Relaxed structures: Fm-3m Pd(111) on R-3m Sb(0001)

7 cells of Pd(111) on 3 of Sb(0001), with [2-31] along [10-10]; the film is strained by +2.9% and +2.9% in the plane and −2.5% along its normal. The learned potential PET-MAD placed the film on the substrate, for up to three pairs of terminations. DFT then relaxed up to 6 Å on each side of the interface, with the rest of the substrate held and the rest of the film rigid, and the same atoms of each slab alone.

The interface (Pd42Sb24), relaxed in r2SCAN+rVV10:
66
Lattice="0 7.4992 0 -6.4945 -3.7496 0 0 0 40.32" pbc="T T F"
Sb -6.494 -3.745 7.212
Sb -4.329 0.005 7.212
Sb -2.164 3.755 7.212
Sb -4.327 -2.495 8.713
Sb -6.492 1.255 8.713
Sb -2.162 1.255 8.713
Sb -6.49 -1.246 11.033
Sb -2.16 -1.246 11.033
Sb -4.325 2.503 11.033
Sb -4.33 0 12.522
Sb 0 0 12.522
Sb -2.165 3.75 12.522
Sb -4.33 -2.5 14.784
Sb -2.165 1.25 14.784
Sb 0 4.999 14.784
Sb -4.306 2.513 16.324
Sb -0.023 2.516 16.321
Sb -2.166 6.219 16.322
Sb -4.324 -0.002 18.175
Sb -2.158 3.75 18.467
Sb -6.486 3.749 19.545
Sb -4.003 -2.132 20.139
Sb -6.326 0.789 20.141
Sb -2.634 1.338 20.137
Pd -5.581 -1.073 22.044
Pd -2.766 -0.573 22.042
Pd -4.606 1.611 22.045
Pd -6.481 3.737 22.129
Pd -1.771 2.169 22.345
Pd -3.701 4.191 22.34
Pd -0.99 4.851 22.347
Pd -5.297 -2.652 24.419
Pd -4.316 -0.013 24.362
Pd -1.54 0.456 24.419
Pd -6.112 2.154 24.419
Pd -3.396 2.632 24.469
Pd -0.571 3.211 24.469
Pd -2.487 5.364 24.471
Pd -4.024 -1.614 26.618
Pd -5.846 0.527 26.619
Pd -3.08 1.035 26.617
Pd -0.311 1.584 26.617
Pd -4.933 3.211 26.618
Pd -2.152 3.732 26.632
Pd -1.212 6.401 26.618
Pd -5.552 -1.09 28.79
Pd -2.769 -0.555 28.79
Pd -4.625 1.588 28.79
Pd -1.841 2.124 28.79
Pd -6.48 3.731 28.79
Pd -3.697 4.266 28.79
Pd -0.913 4.802 28.79
Pd -5.242 -2.698 30.953
Pd -4.314 -0.02 30.953
Pd -1.531 0.515 30.953
Pd -6.17 2.122 30.953
Pd -3.387 2.658 30.953
Pd -0.603 3.194 30.953
Pd -2.459 5.336 30.953
Pd -4.008 -1.628 33.144
Pd -5.864 0.515 33.144
Pd -3.081 1.05 33.144
Pd -0.297 1.586 33.144
Pd -4.936 3.193 33.144
Pd -2.153 3.729 33.144
Pd -1.225 6.407 33.144

The strained slab of Fm-3m Pd(111) alone (Pd42), relaxed in r2SCAN+rVV10:
42
Lattice="0 7.4992 0 -6.4945 -3.7496 0 0 0 24" pbc="T T F"
Pd -5.551 -1.083 6.565
Pd -2.768 -0.551 6.565
Pd -4.62 1.593 6.565
Pd -1.835 2.129 6.563
Pd -6.477 3.736 6.564
Pd -3.696 4.269 6.563
Pd -0.913 4.811 6.563
Pd -5.244 -2.693 8.756
Pd -4.315 -0.015 8.758
Pd -1.532 0.521 8.755
Pd -6.171 2.128 8.756
Pd -3.386 2.664 8.756
Pd -0.606 3.201 8.756
Pd -2.461 5.34 8.756
Pd -4.007 -1.623 10.918
Pd -5.863 0.52 10.918
Pd -3.078 1.056 10.918
Pd -0.297 1.591 10.918
Pd -4.934 3.199 10.918
Pd -2.151 3.734 10.918
Pd -1.222 6.412 10.918
Pd -5.552 -1.088 13.083
Pd -2.769 -0.552 13.083
Pd -4.624 1.59 13.083
Pd -1.841 2.126 13.083
Pd -6.48 3.733 13.083
Pd -3.696 4.269 13.083
Pd -0.913 4.804 13.083
Pd -5.242 -2.696 15.247
Pd -4.314 -0.018 15.247
Pd -1.531 0.518 15.247
Pd -6.17 2.125 15.247
Pd -3.386 2.66 15.247
Pd -0.603 3.196 15.247
Pd -2.459 5.339 15.247
Pd -4.008 -1.625 17.437
Pd -5.864 0.517 17.437
Pd -3.08 1.053 17.437
Pd -0.297 1.588 17.437
Pd -4.936 3.195 17.437
Pd -2.153 3.731 17.437
Pd -1.225 6.409 17.437
